Relaxed crystal structures

LiY2AlSi2 (P-62m), relaxed in r2SCAN:
{"group": "P-62m", "cell": {"a": 7.054, "c": 8.296}, "sites": [["Y", "6i", 0.4071, 0, 0.2518], ["Li", "3f", 0.7555, 0, 0], ["Al", "3g", 0.7584, 0, 0.5], ["Si", "2e", 0, 0, 0.2576], ["Si", "2c", "1/3", "2/3", 0], ["Si", "2d", "1/3", "2/3", 0.5]]}

CaY2Be3Si3 (P-62m), relaxed in r2SCAN:
{"group": "P-62m", "cell": {"a": 6.747, "c": 4.111}, "sites": [["Ca", "1a", 0, 0, 0], ["Y", "2c", "1/3", "2/3", 0], ["Be", "3g", 0.3341, 0, 0.5], ["Si", "3g", 0.6628, 0, 0.5]]}

CaY2Be3Si3 (P-62m), relaxed in r2SCAN:
{"group": "P-62m", "cell": {"a": 6.748, "c": 8.235}, "sites": [["Y", "1a", 0, 0, 0], ["Y", "2c", "1/3", "2/3", 0], ["Y", "1b", 0, 0, 0.5], ["Ca", "2d", "1/3", "2/3", 0.5], ["Be", "6i", 0.3327, 0, 0.2373], ["Si", "6i", 0.6691, 0, 0.2448]]}

Ca3Y7Si6 (P-62m), relaxed in r2SCAN:
{"group": "P-62m", "cell": {"a": 8.46, "c": 6.608}, "sites": [["Y", "4h", "1/3", "2/3", 0.2536], ["Y", "3f", 0.2489, 0, 0], ["Ca", "3g", 0.7533, 0, 0.5], ["Si", "3f", 0.6051, 0, 0], ["Si", "3g", 0.3979, 0, 0.5]]}

CaY2Al3Si3 (P-62m), relaxed in r2SCAN:
{"group": "P-62m", "cell": {"a": 7.218, "c": 8.265}, "sites": [["Y", "1a", 0, 0, 0], ["Y", "2c", "1/3", "2/3", 0], ["Y", "1b", 0, 0, 0.5], ["Ca", "2d", "1/3", "2/3", 0.5], ["Al", "6i", 0.3344, 0, 0.251], ["Si", "6i", 0.6689, 0, 0.2447]]}

CaY2Al3Si3 (P-62m), relaxed in r2SCAN:
{"group": "P-62m", "cell": {"a": 7.227, "c": 4.113}, "sites": [["Ca", "1a", 0, 0, 0], ["Y", "2c", "1/3", "2/3", 0], ["Al", "3g", 0.331, 0, 0.5], ["Si", "3g", 0.6621, 0, 0.5]]}
